Relaxed structures from a DFT study of these cases:
- bis(tert-butylimido)bis(dimethylamido)molybdenum adsorbed on a full inhibitor layer of 3-hexyne (bound by hexyne → C6H9* + ½ H2; 3.4 per nm²) on bare W(110)
- the reaction Mo(NtBu)2(NMe2)2 → Mo(NtBu)2(NMe2)* + NMe2* (Mo(NtBu)2(NMe2)2 = bis(tert-butylimido)bis(dimethylamido)molybdenum) at a full inhibitor layer of 3-hexyne (bound by hexyne → C6H9* + ½ H2; 3.4 per nm²) on bare W(110)
- the reaction Mo(NtBu)2(NMe2)2 → Mo(NtBu)(NMe2)2* + NtBu* (Mo(NtBu)2(NMe2)2 = bis(tert-butylimido)bis(dimethylamido)molybdenum) at a full inhibitor layer of 3-hexyne (bound by hexyne → C6H9* + ½ H2; 3.4 per nm²) on bare W(110)
- bis(tert-butylimido)bis(dimethylamido)molybdenum adsorbed on a full inhibitor layer of 3-hexyne (bound by hexyne → C6H9* + ½ H2; 3.4 per nm²), less one molecule per cell, on bare W(110)
- the reaction Mo(NtBu)2(NMe2)2 → Mo(NtBu)2(NMe2)* + NMe2* (Mo(NtBu)2(NMe2)2 = bis(tert-butylimido)bis(dimethylamido)molybdenum) at a full inhibitor layer of 3-hexyne (bound by hexyne → C6H9* + ½ H2; 3.4 per nm²), less one molecule per cell, on bare W(110)
- the reaction Mo(NtBu)2(NMe2)2 → Mo(NtBu)(NMe2)2* + NtBu* (Mo(NtBu)2(NMe2)2 = bis(tert-butylimido)bis(dimethylamido)molybdenum) at a full inhibitor layer of 3-hexyne (bound by hexyne → C6H9* + ½ H2; 3.4 per nm²), less one molecule per cell, on bare W(110)

They can include metastable forms and reference structures, such as a clean host or a free molecule. Learned potentials proposed many of the starting structures, and made any amorphous part.

A slab (C42H75MoN4W84, net moment 1 μB), relaxed in r2SCAN+rVV10 with the first 42 atoms held:
206
Lattice="12.9382 0 0 -5.9863 11.47 0 0 0 30" pbc="T T F"
W 3.862 0.273 6
W 11.586 0.819 6
W 6.373 1.365 6
W 1.159 1.912 6
W 8.883 2.458 6
W 3.669 3.004 6
W -1.545 3.55 6
W 6.179 4.096 6
W 0.965 4.643 6
W 8.69 5.189 6
W 3.476 5.735 6
W -1.738 6.281 6
W 5.986 6.827 6
W 0.772 7.374 6
W 8.497 7.92 6
W 3.283 8.466 6
W -1.931 9.012 6
W 5.793 9.558 6
W 0.579 10.104 6
W -4.635 10.651 6
W 3.09 11.197 6
W 0 0 8.235
W 7.724 0.546 8.235
W 2.51 1.092 8.235
W 10.235 1.639 8.235
W 5.021 2.185 8.235
W -0.193 2.731 8.235
W 7.531 3.277 8.235
W 2.317 3.823 8.235
W 10.042 4.37 8.235
W 4.828 4.916 8.235
W -0.386 5.462 8.235
W 7.338 6.008 8.235
W 2.124 6.554 8.235
W -3.09 7.101 8.235
W 4.635 7.647 8.235
W -0.579 8.193 8.235
W 7.145 8.739 8.235
W 1.931 9.285 8.235
W -3.283 9.832 8.235
W 4.441 10.378 8.235
W -0.772 10.924 8.235
W -1.744 6.304 10.433
W 8.518 7.922 10.438
W 3.846 0.286 10.468
W 11.566 0.799 10.487
W 6.357 1.372 10.483
W 1.161 1.93 10.513
W 8.884 2.437 10.46
W 3.666 3.009 10.496
W -1.544 3.556 10.457
W 6.179 4.094 10.485
W 0.97 4.658 10.467
W 8.689 5.171 10.468
W 3.465 5.713 10.484
W 5.987 6.822 10.475
W 0.779 7.375 10.465
W 3.297 8.464 10.512
W -1.923 9.027 10.482
W 5.808 9.56 10.455
W 0.585 10.098 10.474
W -4.631 10.666 10.456
W 3.065 11.182 10.477
W 10.236 1.669 12.636
W 5.029 2.189 12.639
W -0.222 2.743 12.65
W 10.028 4.369 12.58
W -0.421 5.455 12.606
W 7.38 6.033 12.632
W -3.097 7.089 12.637
W 4.642 7.629 12.65
W -0.592 8.181 12.649
W 7.125 8.73 12.604
W -3.284 9.837 12.635
W 0.054 0.032 12.704
W 7.758 0.517 12.67
W 2.554 1.105 12.709
W 7.573 3.25 12.73
W 4.891 4.93 12.694
W 2.139 6.556 12.747
W -0.775 10.941 12.689
W 2.298 3.825 12.826
W 1.882 9.261 12.772
W 4.441 10.383 12.751
C 5.98 3.585 14.148
C -1.555 9.544 14.124
C 6.134 10.144 14.119
C 9.417 0.402 14.238
C 0.379 4.09 14.239
C 1.16 5.294 14.171
C -2.347 8.371 14.213
C 5.526 8.861 14.202
C 6.672 4.833 14.252
C 2.844 10.579 14.255
H 5.711 1.467 14.499
N 2.914 2.616 14.52
H 2.297 0.533 14.627
C 6.376 2.344 14.722
C -0.854 10.532 14.91
C 1.605 6.405 14.979
C 6.847 11.059 14.961
C 2.159 1.55 15.135
H 10.864 1.702 15.111
H 0.821 7.142 15.147
H 2.97 8.654 15.087
C 2.329 9.524 15.076
H 0.151 10.206 15.092
H 1.096 1.724 15.183
H -4.146 10.155 15.246
H 4.088 4.209 15.261
C 9.89 1.273 15.399
H 9.235 2.141 15.432
H -2.942 6.667 15.363
H 4.741 7.266 15.368
H 12.231 0.339 15.465
H -2.152 4.382 15.458
H 7.693 6.268 15.479
C -2.762 7.736 15.538
C 5.427 8.107 15.52
H -0.436 2.624 15.62
C 3.568 3.332 15.619
C -0.119 3.671 15.625
C 7.273 5.263 15.594
H 6.407 7.645 15.653
H 8.152 4.63 15.768
H -3.733 8.148 15.828
C -5.014 10.464 15.837
H 4.529 0.834 16.033
H 3.467 5.861 15.965
H 7.38 1.087 16.12
H 2.552 1.326 16.13
C 6.933 2.079 16.097
C -1.283 4.516 16.114
H -1.019 5.571 16.105
C -1.456 11.218 16.11
H 4.271 2.699 16.172
C 2.489 6.275 16.19
H 0.709 3.735 16.343
H 2.795 3.65 16.326
H 7.579 9.559 16.346
H -2.481 10.901 16.297
H 7.681 2.801 16.412
H -0.771 7.588 16.392
C 1.641 9.691 16.416
H 0.851 8.956 16.576
H 1.205 10.675 16.567
H -4.679 11.157 16.609
H 5.472 5.854 16.669
H 2.64 7.249 16.66
C -1.776 7.896 16.689
H 4.141 9.395 16.699
C 10.021 0.69 16.8
H 6.13 2.081 16.847
C 6.348 5.224 16.807
C 5.055 8.827 16.807
H 4.783 11.374 16.846
H 2.031 5.627 16.95
H 5.99 4.218 17.021
H -1.718 8.93 17.024
H -0.876 10.983 17.01
H -1.567 4.235 17.133
H 5.837 9.513 17.132
H 9.079 0.279 17.16
H 2.363 9.548 17.231
H 10.324 1.485 17.489
H -2.079 7.277 17.537
H 4.91 8.091 17.604
H 6.876 5.585 17.695
H 12.865 0.074 18.405
H 7.22 0.518 18.515
H 3.656 5.779 18.531
H -4.293 9.835 18.536
H 0.283 1.725 18.95
H 1.127 5.502 18.919
N 1.912 0.402 19.023
Mo 3.286 1.812 18.971
C 0.488 0.671 19.136
H 7.004 2.959 19.154
H -2.7 10.291 19.168
C -3.77 10.471 19.262
N 2.736 3.421 19.415
C 7.022 0.23 19.548
N 4.891 1.35 19.511
H 0.537 10.729 19.543
C 3.813 5.59 19.593
H 4.792 5.124 19.716
C 1.338 5.315 19.973
H 7.976 0.134 20.071
H 0.114 0.409 20.135
C 2.718 4.667 20.141
H 3.806 6.546 20.122
C 6.139 1.285 20.224
C 6.836 2.649 20.187
H -4.093 10.165 20.266
H 0.563 4.655 20.368
H 1.293 6.266 20.509
H 7.799 2.604 20.701
H 6.214 3.402 20.674
C 2.978 4.372 21.622
C 5.846 0.878 21.672
H 3.958 3.909 21.745
H -0.645 11.381 21.697
H 2.222 3.687 22.01
H 5.198 1.617 22.147
H 6.774 0.805 22.243
H 2.948 5.295 22.207

A slab (C36H66MoN4W84), relaxed in r2SCAN+rVV10 with the first 42 atoms held:
191
Lattice="12.9382 0 0 -5.9863 11.47 0 0 0 30" pbc="T T F"
W 3.862 0.273 6
W 11.586 0.819 6
W 6.373 1.365 6
W 1.159 1.912 6
W 8.883 2.458 6
W 3.669 3.004 6
W -1.545 3.55 6
W 6.179 4.096 6
W 0.965 4.643 6
W 8.69 5.189 6
W 3.476 5.735 6
W -1.738 6.281 6
W 5.986 6.827 6
W 0.772 7.374 6
W 8.497 7.92 6
W 3.283 8.466 6
W -1.931 9.012 6
W 5.793 9.558 6
W 0.579 10.104 6
W -4.635 10.651 6
W 3.09 11.197 6
W 0 0 8.235
W 7.724 0.546 8.235
W 2.51 1.092 8.235
W 10.235 1.639 8.235
W 5.021 2.185 8.235
W -0.193 2.731 8.235
W 7.531 3.277 8.235
W 2.317 3.823 8.235
W 10.042 4.37 8.235
W 4.828 4.916 8.235
W -0.386 5.462 8.235
W 7.338 6.008 8.235
W 2.124 6.554 8.235
W -3.09 7.101 8.235
W 4.635 7.647 8.235
W -0.579 8.193 8.235
W 7.145 8.739 8.235
W 1.931 9.285 8.235
W -3.283 9.832 8.235
W 4.441 10.378 8.235
W -0.772 10.924 8.235
W 6.37 1.378 10.442
W -1.744 6.283 10.448
W 8.507 7.904 10.446
W 3.864 0.289 10.476
W 11.566 0.8 10.489
W 1.159 1.912 10.487
W 8.888 2.438 10.459
W 3.67 3.024 10.454
W -1.539 3.556 10.479
W 6.172 4.09 10.49
W 0.975 4.654 10.493
W 8.685 5.173 10.476
W 3.471 5.738 10.469
W 5.989 6.823 10.497
W 0.762 7.379 10.491
W 3.304 8.47 10.508
W -1.932 9.013 10.471
W 5.807 9.561 10.471
W 0.569 10.119 10.46
W -4.628 10.633 10.459
W 3.077 11.187 10.476
W 7.716 0.527 12.625
W 2.519 1.08 12.63
W 10.024 4.382 12.614
W -3.084 7.082 12.596
W -0.592 8.2 12.632
W 7.148 8.732 12.642
W -3.283 9.833 12.607
W -0.77 10.902 12.619
W 0.049 0.04 12.713
W 10.206 1.676 12.663
W 5.007 2.141 12.698
W -0.209 2.739 12.675
W 7.542 3.274 12.659
W 2.316 3.816 12.676
W 4.838 4.92 12.68
W -0.435 5.481 12.677
W 7.365 5.985 12.684
W 4.662 7.659 12.695
W 1.874 9.267 12.743
W 2.175 6.572 12.76
W 4.456 10.381 12.769
C 1.215 5.267 14.148
C 9.394 0.4 14.227
C 5.791 3.487 14.165
C 0.567 4.003 14.216
C 6.614 4.652 14.246
C 6.26 10.146 14.169
C 2.679 10.647 14.174
C 5.519 8.935 14.26
C 5.203 2.392 14.929
C 2.028 9.611 14.947
C 6.912 11.193 14.929
C 1.815 6.261 15.003
H 3.191 3.112 15.256
H 1.121 7.031 15.334
H -4.16 10.154 15.266
H 12.215 0.408 15.425
H 5.932 1.723 15.383
H 10.439 1.901 15.36
H -0.284 2.433 15.421
H 7.54 6.18 15.445
H 2.687 8.861 15.376
H 0.219 10.713 15.389
C 9.746 1.066 15.549
H 4.488 7.512 15.474
C 0.168 3.423 15.568
C 7.218 5.136 15.564
C 5.287 8.252 15.597
H 7.994 2.315 15.68
H 8.153 4.58 15.7
H 3.638 5.309 15.657
C -4.782 10.925 15.74
H 1.814 0.361 15.823
C 3.97 2.555 15.784
H -1.703 4.493 15.76
H 6.186 7.668 15.81
C 0.822 9.896 15.805
H 0.175 9.017 15.868
H 3.567 1.569 16.031
H 1.08 3.243 16.148
C 2.776 5.829 16.079
H -2.297 8.69 16.132
H 10.293 0.35 16.169
C 8.538 1.6 16.302
C -0.79 4.32 16.34
H -0.338 5.295 16.538
H 8.285 8.162 16.453
H 7.851 0.796 16.571
H 4.104 9.761 16.635
H 4.167 3.078 16.729
H 5.405 5.513 16.711
H 3.132 6.684 16.658
C 6.352 4.983 16.807
H 2.299 5.144 16.794
C 4.996 9.153 16.79
H 1.104 10.172 16.831
H -5.003 10.59 16.76
H 6.135 3.93 16.991
H 5.836 9.82 16.989
H 8.849 2.109 17.218
H -1.892 7.359 17.223
C -2.139 8.432 17.192
H -1.065 3.864 17.294
C 8.471 7.98 17.522
H 12.365 0.612 17.629
H 8.634 6.899 17.647
H -1.288 8.996 17.566
H 5.502 0.429 17.733
H 6.875 5.378 17.68
H 4.835 8.544 17.684
H 1.737 1.626 17.877
N -3.316 8.721 17.981
H 7.574 8.257 18.081
H 4.525 1.654 18.547
C 5.404 1.017 18.648
C 12.159 0.785 18.686
H 6.288 1.651 18.753
H 11.623 1.733 18.781
C 1.46 1.889 18.9
H 0.971 2.867 18.89
H 5.527 11.452 19.047
H 0.643 10.057 19.128
N -4.819 11.001 19.437
C 0.528 0.824 19.487
H 2.373 1.958 19.494
Mo -3.429 9.914 19.543
N -1.874 10.709 19.659
C 5.251 0.094 19.861
C 0.511 10.682 20.013
H 1.403 11.301 20.138
H 0.411 10.031 20.883
C 0.224 1.151 20.954
H 4.15 1.547 21.034
H -0.257 2.129 21.036
C 5.039 0.922 21.133
H -1.771 8.09 21.088
N -3.732 8.839 21.163
H 5.902 1.567 21.314
H 12.495 0.401 21.382
H 1.148 1.162 21.536
H 7.228 9.4 21.534
C -2.644 8.077 21.74
H -2.939 7.029 21.89
H 4.905 0.265 21.993
C 8.031 8.838 22.006
H 7.682 7.811 22.183
H -2.347 8.482 22.719
H -4.695 9.285 22.989

A slab (C36H66MoN4W84), relaxed in r2SCAN+rVV10 with the first 42 atoms held:
191
Lattice="12.9382 0 0 -5.9863 11.47 0 0 0 30" pbc="T T F"
W 3.862 0.273 6
W 11.586 0.819 6
W 6.373 1.365 6
W 1.159 1.912 6
W 8.883 2.458 6
W 3.669 3.004 6
W -1.545 3.55 6
W 6.179 4.096 6
W 0.965 4.643 6
W 8.69 5.189 6
W 3.476 5.735 6
W -1.738 6.281 6
W 5.986 6.827 6
W 0.772 7.374 6
W 8.497 7.92 6
W 3.283 8.466 6
W -1.931 9.012 6
W 5.793 9.558 6
W 0.579 10.104 6
W -4.635 10.651 6
W 3.09 11.197 6
W 0 0 8.235
W 7.724 0.546 8.235
W 2.51 1.092 8.235
W 10.235 1.639 8.235
W 5.021 2.185 8.235
W -0.193 2.731 8.235
W 7.531 3.277 8.235
W 2.317 3.823 8.235
W 10.042 4.37 8.235
W 4.828 4.916 8.235
W -0.386 5.462 8.235
W 7.338 6.008 8.235
W 2.124 6.554 8.235
W -3.09 7.101 8.235
W 4.635 7.647 8.235
W -0.579 8.193 8.235
W 7.145 8.739 8.235
W 1.931 9.285 8.235
W -3.283 9.832 8.235
W 4.441 10.378 8.235
W -0.772 10.924 8.235
W 6.372 1.38 10.442
W 8.508 7.902 10.445
W 3.865 0.288 10.475
W 11.564 0.803 10.489
W 1.159 1.913 10.486
W 8.888 2.441 10.462
W 3.668 3.021 10.454
W -1.54 3.557 10.482
W 6.172 4.09 10.489
W 0.973 4.653 10.493
W 8.685 5.173 10.478
W 3.468 5.739 10.465
W -1.743 6.282 10.45
W 5.988 6.823 10.496
W 0.761 7.378 10.49
W 3.305 8.47 10.507
W -1.932 9.012 10.47
W 5.806 9.561 10.472
W 0.57 10.12 10.459
W -4.628 10.633 10.458
W 3.078 11.189 10.478
W 7.721 0.531 12.63
W 2.52 1.081 12.632
W 10.025 4.38 12.62
W -3.081 7.083 12.598
W -0.589 8.197 12.631
W 7.148 8.727 12.64
W -3.281 9.831 12.605
W -0.767 10.9 12.615
W 0.058 0.038 12.702
W 10.202 1.671 12.673
W 4.999 2.139 12.695
W -0.213 2.741 12.678
W 7.541 3.277 12.667
W 2.314 3.813 12.674
W 4.829 4.923 12.666
W -0.429 5.481 12.683
W 7.364 5.987 12.687
W 4.663 7.665 12.7
W 1.881 9.266 12.73
W 2.177 6.57 12.761
W 4.459 10.385 12.774
C 5.81 3.474 14.14
C 0.568 4.004 14.217
C 6.552 4.689 14.227
C 1.237 5.257 14.155
C 6.284 10.153 14.164
C 2.65 10.642 14.18
C 9.395 0.378 14.25
C 5.523 8.953 14.265
C 5.224 2.397 14.925
C 1.978 9.598 14.932
C 6.99 11.176 14.912
C 1.85 6.251 15.005
H -4.127 10.048 15.227
H 5.957 1.709 15.344
H 1.154 7.014 15.349
H 0.159 10.711 15.307
H 12.342 0.427 15.422
H 10.094 2.046 15.41
H -0.387 2.466 15.379
H 3.253 3.169 15.357
H 7.558 6.164 15.42
H 2.627 8.861 15.397
H 4.499 7.555 15.515
C 9.768 1.01 15.584
C 0.142 3.413 15.555
C 6.967 5.249 15.579
C 5.283 8.311 15.619
H 1.95 0.268 15.742
H 3.729 5.378 15.654
H 0.046 8.992 15.686
C 0.715 9.857 15.718
C -4.695 10.865 15.695
H 8.63 3.894 15.822
H -1.635 4.626 15.779
C 4.056 2.617 15.852
H 6.19 7.757 15.868
H 10.639 0.484 15.983
H 1.042 3.145 16.122
H 6.067 5.552 16.125
C 2.829 5.832 16.075
H 7.719 1.338 16.21
H 3.655 1.653 16.174
H -2.333 8.305 16.225
C -0.75 4.348 16.361
C 7.778 4.262 16.402
H 8.254 8.122 16.524
C 8.662 0.985 16.629
H -0.222 5.27 16.617
H 4.079 9.866 16.555
H 7.164 3.406 16.684
H 3.126 6.689 16.684
H -4.904 10.563 16.729
H 4.339 3.176 16.756
H 2.384 5.097 16.761
C 4.958 9.259 16.768
H 0.917 10.074 16.774
H 5.796 9.928 16.966
H 2.517 11.445 17.004
H -1.08 3.868 17.286
H 8.158 4.728 17.314
C -2.201 8.129 17.306
H -2.086 7.043 17.441
H 8.921 1.626 17.475
H 12.539 0.64 17.641
C 8.362 8.033 17.615
H -1.285 8.619 17.631
H 5.659 0.417 17.676
H 4.762 8.689 17.68
H 1.926 1.616 17.863
H 8.33 6.962 17.864
H 7.506 8.517 18.089
N -3.335 8.634 18.051
H 4.699 1.615 18.549
C 5.575 0.97 18.613
C 12.338 0.834 18.696
H 6.465 1.594 18.731
H 11.819 1.793 18.777
C 1.659 1.903 18.881
H 1.186 2.889 18.856
H 0.794 9.974 18.996
H 11.681 0.048 19.073
C 0.712 0.865 19.49
H 2.575 1.968 19.469
N -4.659 11.029 19.457
Mo -3.299 9.905 19.554
N -1.708 10.638 19.585
C 5.431 0.005 19.793
C 0.685 10.578 19.898
H 1.586 11.184 20.02
H 0.596 9.906 20.753
C 0.421 1.22 20.954
H 4.365 1.428 21.032
H -0.034 2.211 21.023
C 5.248 0.79 21.096
H -1.596 8.175 21.156
H 6.121 1.419 21.288
N -3.545 8.949 21.255
H 12.674 0.493 21.394
H 1.347 1.215 21.532
H 7.433 9.549 21.66
C -2.451 8.194 21.831
H 5.118 0.105 21.935
H -2.752 7.155 22.027
C 8.236 8.981 22.122
H 7.872 7.965 22.326
H -2.125 8.631 22.787
H -4.458 9.44 23.092

A slab (C36H66MoN4W84), relaxed in r2SCAN+rVV10 with the first 42 atoms held:
191
Lattice="12.9382 0 0 -5.9863 11.47 0 0 0 30" pbc="T T F"
W 3.862 0.273 6
W 11.586 0.819 6
W 6.373 1.365 6
W 1.159 1.912 6
W 8.883 2.458 6
W 3.669 3.004 6
W -1.545 3.55 6
W 6.179 4.096 6
W 0.965 4.643 6
W 8.69 5.189 6
W 3.476 5.735 6
W -1.738 6.281 6
W 5.986 6.827 6
W 0.772 7.374 6
W 8.497 7.92 6
W 3.283 8.466 6
W -1.931 9.012 6
W 5.793 9.558 6
W 0.579 10.104 6
W -4.635 10.651 6
W 3.09 11.197 6
W 0 0 8.235
W 7.724 0.546 8.235
W 2.51 1.092 8.235
W 10.235 1.639 8.235
W 5.021 2.185 8.235
W -0.193 2.731 8.235
W 7.531 3.277 8.235
W 2.317 3.823 8.235
W 10.042 4.37 8.235
W 4.828 4.916 8.235
W -0.386 5.462 8.235
W 7.338 6.008 8.235
W 2.124 6.554 8.235
W -3.09 7.101 8.235
W 4.635 7.647 8.235
W -0.579 8.193 8.235
W 7.145 8.739 8.235
W 1.931 9.285 8.235
W -3.283 9.832 8.235
W 4.441 10.378 8.235
W -0.772 10.924 8.235
W -1.743 6.286 10.441
W 8.516 7.916 10.435
W 0.594 10.114 10.427
W 3.857 0.293 10.452
W 11.562 0.799 10.491
W 6.365 1.396 10.479
W 1.131 1.916 10.461
W 8.885 2.439 10.476
W 3.678 3.002 10.485
W -1.551 3.557 10.478
W 6.177 4.093 10.502
W 0.973 4.652 10.482
W 8.683 5.165 10.482
W 3.474 5.729 10.476
W 5.985 6.826 10.488
W 0.762 7.38 10.486
W 3.307 8.467 10.512
W -1.928 9.019 10.469
W 5.808 9.563 10.472
W -4.631 10.64 10.47
W 3.075 11.19 10.481
W 2.288 3.851 12.642
W 10.015 4.366 12.61
W 7.39 6.023 12.639
W -3.066 7.113 12.582
W -0.588 8.183 12.63
W 7.152 8.729 12.633
W -3.27 9.838 12.628
W -0.744 10.914 12.56
W 0.082 0.033 12.73
W 7.724 0.524 12.651
W 2.523 1.072 12.651
W 10.214 1.655 12.684
W 4.957 2.228 12.747
W -0.207 2.723 12.652
W 4.852 4.9 12.727
W -0.442 5.491 12.664
W 4.656 7.639 12.686
W 1.873 9.263 12.726
W 7.543 3.236 12.771
W 2.175 6.571 12.764
W 4.468 10.373 12.768
C 1.221 5.238 14.13
C 0.527 3.998 14.205
C 6.534 4.871 14.216
C 6.192 10.162 14.15
C 2.688 10.602 14.205
C 9.4 0.353 14.266
C 6 3.517 14.3
C 5.513 8.91 14.26
C -2.194 11.333 14.288
N 3.693 1.309 14.35
H -1.091 11.007 14.476
C 2.099 9.491 14.936
C 1.843 6.213 14.995
C 7.018 11.02 14.97
C 6.842 2.663 15.074
H -2.699 10.805 15.097
H 2.812 8.732 15.235
H 10.429 1.944 15.281
H 7.455 6.517 15.252
H -4.345 9.569 15.293
H 5.536 0.997 15.414
H 3.11 3.009 15.381
H 1.157 6.975 15.351
H 12.529 0.386 15.475
C 10.026 0.946 15.527
H -0.295 2.456 15.471
C 7.202 5.468 15.462
C 3.238 1.945 15.584
H 7.661 3.17 15.579
C 0.093 3.477 15.573
H -1.85 4.432 15.608
H 8.179 4.993 15.593
H 3.639 5.186 15.632
H 4.661 7.457 15.573
H 0.164 10.246 15.57
H 10.894 0.318 15.706
H 7.221 0.631 15.675
C 5.331 8.317 15.65
C 6.466 1.402 15.77
C -4.905 10.333 15.847
H 2.281 1.526 15.906
H 6.302 7.904 15.936
C 0.966 9.606 15.922
C 2.806 5.751 16.059
H 0.526 8.623 16.112
H 0.976 3.401 16.216
C -0.953 4.364 16.234
H -4.194 11.03 16.293
H 3.966 1.824 16.391
H -0.575 5.381 16.367
H -2.298 7.561 16.448
H 3.212 6.601 16.614
H 3.896 9.681 16.58
H 5.436 5.839 16.692
H 7.556 9.812 16.687
H 6.355 1.595 16.847
H 2.31 5.109 16.802
C 6.41 5.364 16.764
H 8.911 7.619 16.811
C 4.867 9.235 16.78
C 9.305 1.049 16.873
H 8.622 1.892 16.934
H 1.286 10.002 16.895
H 6.249 4.318 17.033
H 5.575 10.045 16.956
H -1.501 10.986 17.049
H 8.752 0.14 17.113
H -1.239 3.969 17.213
H -3.1 6.144 17.154
C -3.065 7.237 17.156
H 10.066 1.187 17.647
H 6.965 5.844 17.575
H 4.787 8.655 17.705
H 0.57 1.13 18.081
H 2.442 2.77 18.419
H -0.618 7.556 18.362
N -2.747 9.193 18.499
C -2.762 7.755 18.567
Mo -2.125 10.824 18.628
H -5.2 10.958 18.721
C 1.038 0.534 18.879
N 2.476 0.718 18.87
C -1.406 7.23 19.044
H 1.834 10.142 18.974
H -1.408 6.137 19.079
C 2.848 2.088 19.18
H 3.933 2.202 19.19
H 8.103 7.723 19.196
H 7.484 1.135 19.412
C 9.065 7.328 19.532
H 9 6.239 19.575
N -0.658 11.058 19.56
H 0.609 0.865 19.834
H 0.958 8.938 19.929
H -1.181 7.614 20.041
C 1.456 9.908 19.97
H 2.45 2.399 20.155
C 7.16 0.889 20.425
C 0.479 10.992 20.437
H -3.675 7.707 20.536
H 2.305 9.841 20.654
H 6.475 1.666 20.768
H 8.037 0.881 21.078
C -0.027 10.667 21.847
H -0.523 9.695 21.854
H -0.742 11.422 22.177
H 0.807 10.64 22.552

A slab (C36H66MoN4W84), relaxed in r2SCAN+rVV10 with the first 42 atoms held:
191
Lattice="12.9382 0 0 -5.9863 11.47 0 0 0 30" pbc="T T F"
W 3.862 0.273 6
W 11.586 0.819 6
W 6.373 1.365 6
W 1.159 1.912 6
W 8.883 2.458 6
W 3.669 3.004 6
W -1.545 3.55 6
W 6.179 4.096 6
W 0.965 4.643 6
W 8.69 5.189 6
W 3.476 5.735 6
W -1.738 6.281 6
W 5.986 6.827 6
W 0.772 7.374 6
W 8.497 7.92 6
W 3.283 8.466 6
W -1.931 9.012 6
W 5.793 9.558 6
W 0.579 10.104 6
W -4.635 10.651 6
W 3.09 11.197 6
W 0 0 8.235
W 7.724 0.546 8.235
W 2.51 1.092 8.235
W 10.235 1.639 8.235
W 5.021 2.185 8.235
W -0.193 2.731 8.235
W 7.531 3.277 8.235
W 2.317 3.823 8.235
W 10.042 4.37 8.235
W 4.828 4.916 8.235
W -0.386 5.462 8.235
W 7.338 6.008 8.235
W 2.124 6.554 8.235
W -3.09 7.101 8.235
W 4.635 7.647 8.235
W -0.579 8.193 8.235
W 7.145 8.739 8.235
W 1.931 9.285 8.235
W -3.283 9.832 8.235
W 4.441 10.378 8.235
W -0.772 10.924 8.235
W -1.741 6.285 10.434
W 8.514 7.919 10.435
W 0.582 10.108 10.443
W 3.862 0.301 10.48
W 11.563 0.799 10.492
W 6.364 1.396 10.481
W 1.137 1.913 10.476
W 8.882 2.44 10.465
W 3.666 3.003 10.468
W -1.546 3.559 10.471
W 6.164 4.08 10.511
W 0.975 4.648 10.487
W 8.686 5.175 10.475
W 3.474 5.733 10.467
W 5.987 6.824 10.489
W 0.766 7.376 10.486
W 3.301 8.466 10.513
W -1.929 9.014 10.459
W 5.805 9.565 10.468
W -4.628 10.648 10.465
W 3.068 11.185 10.478
W 7.714 0.494 12.623
W 10.211 1.672 12.644
W 2.309 3.838 12.642
W 10.036 4.385 12.61
W -3.079 7.094 12.588
W -0.586 8.172 12.63
W 7.144 8.749 12.631
W -3.276 9.814 12.606
W -0.761 10.842 12.565
W 0.066 0.043 12.74
W 2.548 1.06 12.672
W -0.214 2.735 12.668
W 7.585 3.303 12.717
W 4.857 4.879 12.712
W -0.431 5.488 12.661
W 7.384 6.045 12.664
W 4.662 7.64 12.674
W 2.178 6.566 12.754
W 1.88 9.254 12.76
W 4.448 10.386 12.766
W 5.01 2.125 12.859
C 1.24 5.236 14.131
C 9.393 0.405 14.237
C 5.898 3.639 14.174
C 0.517 4.013 14.213
C 5.538 8.885 14.238
C 6.145 10.168 14.162
C 2.696 10.64 14.209
C 6.714 4.833 14.268
H 7.59 2.378 14.389
N 3.649 1.37 14.481
C 6.412 2.331 14.572
H -0.987 11.183 14.715
H -2.751 10.75 14.905
C 3.99 0.066 15.021
C 1.859 6.22 14.987
C 2.158 9.526 14.97
C 6.83 11.143 14.976
H 2.908 3.239 15.057
H 10.658 1.771 15.308
H 1.165 6.977 15.344
H 4.88 7.174 15.324
H 2.909 8.805 15.27
H 12.177 0.428 15.425
H -4.434 9.876 15.416
C 9.738 1.199 15.498
C 3.124 2.27 15.509
H -0.236 2.477 15.536
C 5.482 8.07 15.525
H 8.98 1.976 15.626
C 0.079 3.526 15.594
H -1.923 4.363 15.571
C 7.326 5.114 15.647
H 3.686 5.235 15.617
H 7.872 6.063 15.621
H 0.225 10.247 15.635
H 6.503 7.693 15.655
H 8.105 4.353 15.794
H 6.911 0.745 15.943
H 2.208 1.869 15.947
C -5.043 10.641 15.906
C 6.471 1.742 15.966
C 2.853 5.802 16.041
C 1.05 9.635 15.984
H 4.113 0.096 16.212
C -1.025 4.381 16.199
H -3.519 8.045 16.173
H 0.639 8.648 16.209
H 3.844 2.45 16.317
H 0.947 3.545 16.26
H -0.704 5.422 16.279
H -1.759 7.943 16.275
H -4.381 11.438 16.251
H 5.489 1.652 16.421
H 7.079 2.36 16.633
H 3.259 6.675 16.556
C 9.884 0.437 16.805
H 5.797 4.145 16.849
C 6.358 5.08 16.825
H 2.385 5.175 16.815
H 5.633 5.888 16.782
H -2.756 6.567 16.779
C -2.691 7.657 16.77
C 5.035 8.691 16.842
H 4.018 9.077 16.812
H 7.477 10.177 16.807
H 4.738 11.222 16.77
H 1.39 10.058 16.939
H 3.001 11.33 17.03
H 5.695 9.502 17.142
H -1.29 4.022 17.199
H 10.05 1.141 17.625
H 5.081 7.93 17.627
H 6.908 5.172 17.766
N -2.709 9.643 18.135
C -2.742 8.206 18.202
H 0.247 1.322 18.257
H 8.029 8.139 18.261
Mo -2.231 11.32 18.317
H 2 3.129 18.491
H -0.617 8.009 18.547
H 7.706 1.017 18.579
N 2.274 1.062 18.767
H -5.285 11.15 18.758
C 0.875 0.736 18.946
C -4.065 7.796 18.863
H 3.619 2.658 19.039
H -1.563 6.59 19.04
H 8.816 6.709 18.957
C -1.552 7.682 19.007
C 2.556 2.436 19.14
H 1.406 10.022 19.138
N 5.245 0.193 19.182
H 6.867 2.253 19.529
C 7.353 1.276 19.577
H -4.145 8.24 19.858
H 0.551 0.969 19.97
H -1.586 8.067 20.028
C 6.369 0.214 20.079
C 1.065 10.315 20.132
H 8.216 1.343 20.244
H 2.254 2.637 20.177
H 0.364 9.559 20.488
H 1.926 10.339 20.804
H 5.367 1.573 21.44
C 5.854 0.597 21.472
H -0.859 11.331 21.819
H 6.68 0.64 22.186
